Relaxed crystal structures

CdIn2SnTe4 (I222), relaxed in r2SCAN+rVV10:
{"group": "I222", "cell": {"a": 8.082, "b": 8.259, "c": 7.23}, "sites": [["Cd", "2a", 0, 0, 0], ["In", "2c", 0, 0, 0.5], ["In", "2b", 0.5, 0, 0], ["Sn", "2d", 0, 0.5, 0], ["Te", "8k", 0.1954, 0.1857, 0.2565]]}

ZnIn2SnTe4 (P3m1), relaxed in r2SCAN+rVV10:
{"group": "P3m1", "cell": {"a": 4.333, "c": 16.375}, "sites": [["Te", "1a", 0, 0, 0], ["Zn", "1b", "1/3", "2/3", 0.0432], ["Te", "1b", "1/3", "2/3", 0.2164], ["Sn", "1a", 0, 0, 0.3127], ["Te", "1c", "2/3", "1/3", 0.4705], ["In", "1b", "1/3", "2/3", 0.5572], ["In", "1b", "1/3", "2/3", 0.7275], ["Te", "1c", "2/3", "1/3", 0.8089]]}
